Relaxed structures: amorphous Al53Si40B7 oxide

A learned potential made each cell by melting and quenching, and DFT then relaxed it at 0 K.

A cell of the glass, with its volume free (Al19B3O63Si15), relaxed in r2SCAN+rVV10:
100
Lattice="10.6745 0 0 0 10.6745 0 0 0 10.6745" pbc="T T T"
O 4.992 6.325 0.245
O 5.294 9.681 0.195
O 5.515 1.549 0.325
O 5.782 3.89 0.436
Al 6.894 9.746 0.784
B 5.215 2.701 0.886
O 2.925 0.468 1.141
Al 4.335 4.94 1.117
O 1.473 7.418 1.055
Al 8.799 5.868 1.153
O 9.714 2.703 1.421
O 7.872 0.246 1.523
O 10.444 5.154 1.545
Al 9.395 0.911 1.616
B 2.654 7.032 1.568
O 4.144 3.016 1.728
O 7.739 4.818 1.953
O 2.986 5.766 1.975
O 1.487 3.145 2.133
O 9.355 7.35 2.057
O 3.546 7.958 2.126
Al 2.756 1.97 2.191
Al 0.339 6.786 2.208
Al 3.038 9.678 2.23
O 6.759 8.649 2.332
Si 0.019 3.709 2.366
O 5.306 5.549 2.781
O 10.441 0.607 2.94
O 4.487 10.221 2.966
Si 6.846 5.156 3.234
Al 8.177 7.852 3.244
O 1.606 9.434 3.201
Al 4.149 6.739 3.424
Si 5.698 9.353 3.449
O 2.242 1.171 3.789
O 0.895 6.442 3.76
Si 0.954 0.062 3.863
O 10.155 3.788 3.863
O 7.535 6.415 3.986
O 6.681 3.825 4.14
O 6.566 10.37 4.319
O 5.208 8.025 4.361
O 8.818 8.981 4.365
O 4.325 2.536 4.601
B 1.768 6.035 4.688
O 3.082 6.278 4.717
Si 5.649 3.198 5.221
Si 7.805 9.869 5.243
Al 2.823 2 5.326
O 0.609 10.555 5.487
Al 10.533 3.783 5.564
O 8.51 0.563 5.685
O 1.146 2.522 5.765
O 1.159 5.264 5.773
O 6.677 2.382 6.206
O 5.032 4.365 6.16
Al 5.708 8.034 6.166
O 0.019 7.612 6.278
O 7.105 9.03 6.411
O 9.535 5.235 6.508
O 6.409 6.42 6.524
O 9.512 2.543 6.637
Al 0.2 1.248 6.749
O 3.394 1.166 6.737
Si 8.043 1.716 6.723
Al 0.35 9.216 6.774
Si 0.238 6.16 6.864
O 4.351 8.599 7.026
Al 8.076 6.055 7.124
Si 5.621 5.15 7.418
O 1.816 9.019 7.612
O 9.983 10.323 7.676
O 2.548 3.81 7.962
O 7.14 4.876 8.146
O 8.652 7.384 8.059
Si 2.77 1.046 8.196
O 1.202 1.215 8.191
O 7.851 1.184 8.234
Si 3.28 8.889 8.16
O 4.556 5.977 8.29
O 0.737 5.913 8.362
O 5.251 3.606 8.594
O 3.477 10.381 8.927
Al 8.918 0.031 9.025
Si 3.69 3.524 9.04
O 6.227 7.754 9.081
Al 1.49 4.58 9.175
O 3.48 1.93 9.436
Si 7.819 7.751 9.375
O 3.488 7.927 9.445
Si 4.836 7.033 9.53
Al 6.754 3.804 9.586
O 0.321 3.495 9.854
O 8.103 9.317 9.943
O 8.347 3.376 9.989
O 3.1 4.455 10.269
O 9.702 1.044 10.352
Si 9.729 2.722 10.384
Al 4.274 0.363 10.528
O 8.153 6.62 10.457

A cell of the glass, with its volume free (Al20B2O63Si15), relaxed in r2SCAN+rVV10:
100
Lattice="10.8215 0 0 0 10.8215 0 0 0 10.8215" pbc="T T T"
O 3.079 8.035 0.013
O 5.698 10.588 0.085
Al 2.749 6.27 0.159
Si 9.377 0.788 0.448
O 8.517 10.25 0.428
Al 8.144 3.447 0.653
O 2.029 1.564 1.032
Si 5.218 2.767 1.091
O 10.234 6.366 1.303
Al 2.442 9.158 1.353
O 6.76 2.884 1.704
O 4.34 3.961 1.656
O 9.444 3.801 1.764
O 0.922 8.548 1.795
Al 5.338 10.525 1.762
O 4.691 1.439 1.853
O 2.846 6.117 1.898
Al 7.917 9.65 1.917
O 9.756 1.089 2.015
O 6.275 8.784 1.962
O 3.647 10.096 2.169
Si 10.469 7.754 2.269
Si 4.11 5.318 2.441
O 5.43 6.274 2.43
O 9.074 8.471 2.451
Al 2.802 1.005 2.593
O 6.904 0.17 2.667
Al 10.027 5.138 2.765
Al 10.01 2.473 3.028
Al 6.994 1.836 3.148
Si 5.866 7.684 3.068
O 1.61 10.787 3.518
O 0.174 3.923 3.614
O 10.771 6.739 3.565
O 3.007 2.184 3.861
O 8.407 2.518 3.894
O 8.582 5.219 3.937
O 3.942 4.753 3.962
O 4.72 8.33 4.01
O 7.064 7.442 4.11
O 5.939 2.439 4.475
Si 0.504 0.188 4.643
O 0.009 1.744 4.608
O 10.151 9.907 4.603
Al 4.236 2.948 4.71
O 2.542 7.085 4.705
Si 7.947 6.391 4.902
Al 8.109 3.769 5.081
Al 0.805 6.761 5.101
Al 0.545 3.449 5.308
Al 3.079 5.45 5.336
Si 3.841 7.944 5.281
O 1.341 5.134 5.618
O 6.992 5.234 5.718
O 9.082 7.168 5.691
Al 9.73 8.806 5.891
O 6.725 10.767 5.858
Al 6.16 1.553 6.104
O 9.671 3.777 6.051
O 4.444 6.605 6.105
O 3.339 9.152 6.143
O 3.997 4.155 6.203
O 0.562 8.125 6.179
O 1.039 0.015 6.336
O 4.462 1.813 6.443
O 1.582 2.673 6.62
O 7.546 2.657 6.577
Al 5.474 5.261 6.711
Al 1.758 9.263 6.827
O 8.865 9.686 7.086
Si 7.278 9.9 7.097
O 6.667 8.35 7.229
Al 3.246 2.8 7.258
Si 8.99 3.007 7.381
Al 0.759 1.369 7.54
O 9.927 1.797 7.774
O 5.635 4.655 8.283
O 8.722 4.155 8.446
O 7.538 6.511 8.425
O 6.692 10.691 8.418
B 6.946 7.731 8.454
O 1.849 8.835 8.485
O 3.302 3.496 8.79
O 1.819 1.222 8.926
O 4.349 9.541 8.968
Si 4.582 4.209 9.438
Si 8.32 5.433 9.362
Si 5.869 9.841 9.541
O 6.601 8.359 9.617
Si 2.939 9.127 9.584
O 9.71 6.166 9.783
O 4.08 5.508 10.229
O 5.301 3.008 10.332
O 10.767 0.539 10.467
Si 1.511 0.874 10.497
O 1.13 6.021 10.469
O 8.597 2.036 10.61
O 7.591 4.872 10.665
B 10.665 6.161 10.732
O 2.29 10.213 10.663

A cell of the glass, with its volume free (Al20B2O63Si15), relaxed in r2SCAN+rVV10:
100
Lattice="10.6281 0 0 0 10.6281 0 0 0 10.6281" pbc="T T T"
O 3.236 7.842 0.228
O 8.134 10.074 0.223
O 1.685 2.927 0.259
Al 2.901 6.151 0.294
O 9.333 5.955 0.706
O 9.672 2.821 0.873
Si 10.614 6.809 0.935
Al 7.903 5.134 1.005
O 1.319 5.77 1.003
Al 4.085 9.276 0.993
O 6.779 2.356 1.233
O 6.318 5.811 1.267
O 2.223 9.766 1.262
O 4.145 1.87 1.623
O 3.65 5.328 1.637
O 10.28 10 1.604
Al 2.486 2.349 1.685
Si 8.638 10.09 1.72
Al 8.68 2.401 2.21
Si 5.506 2.389 2.305
Si 5.171 5.407 2.289
O 10.585 7.548 2.344
Si 1.051 10.267 2.295
O 7.901 8.837 2.482
O 8.418 0.761 2.617
O 1.365 1.204 2.557
O 8.295 4.252 2.609
Al 1.891 5.194 2.611
O 4.697 9.369 2.574
O 5.387 3.918 2.843
O 2.145 3.511 2.993
O 2.351 6.824 3.416
O 0.269 5.223 3.49
O 4.965 6.487 3.487
O 5.994 1.564 3.595
O 9.937 2.783 3.577
Si 9.513 4.375 3.722
O 0.911 9.439 3.799
Al 0.7 7.492 3.875
Si 7.921 8.36 4.012
Al 1.093 2.506 4.082
O 7.906 6.803 4.25
Al 5.029 9.494 4.245
Si 3.674 6.79 4.413
O 9.348 8.928 4.603
B 10.377 9.767 4.664
O 6.667 9.034 4.886
O 2.068 1.398 5.017
Si 5.38 1.683 5.122
O 3.968 8.231 5.139
O 4.293 2.839 5.199
O 9.177 4.89 5.251
O 4.836 0.184 5.368
O 3.357 5.562 5.405
O 10.501 0.147 5.513
O 0.571 6.954 5.487
O 0.716 3.477 5.557
O 6.207 5.052 5.703
Al 0.359 5.269 5.742
Al 7.673 5.878 5.745
Al 4.672 4.39 5.805
Si 1.403 0.472 6.08
O 6.561 2.196 6.142
O 2.152 9.795 6.476
O 7.793 0.079 6.742
Al 6.752 9.254 6.797
O 7.236 7.429 6.921
Al 3.374 8.681 6.876
O 9.088 2.649 7.038
Si 7.752 1.633 7.08
Al 0.29 3.061 7.263
O 1.03 4.881 7.402
O 0.886 1.26 7.515
O 4.078 4.454 7.483
Al 2.613 5.612 7.638
O 4.911 9.248 7.609
O 8.196 5.27 7.695
O 2.847 7.282 7.656
Si 7.353 6.548 8.344
O 9.774 9.811 8.497
Al 8.598 3.745 8.582
O 7.421 2.169 8.664
O 6.812 9.5 8.672
Si 0.425 0.097 8.767
O 5.882 5.963 8.82
Si 4.753 4.792 8.935
B 5.449 9.498 8.916
O 10.342 3.408 9.028
O 1.782 9.933 9.093
O 3.287 5.384 9.446
O 8.129 7.425 9.412
Al 8.411 9.17 9.421
O 5.14 3.501 9.769
O 0.105 1.06 9.998
Al 6.659 2.797 10.149
O 7.784 4.162 10.138
O 4.841 9.739 10.092
Si 0.177 2.61 10.421
O 0.409 7.796 10.369
Al 1.792 8.796 10.355
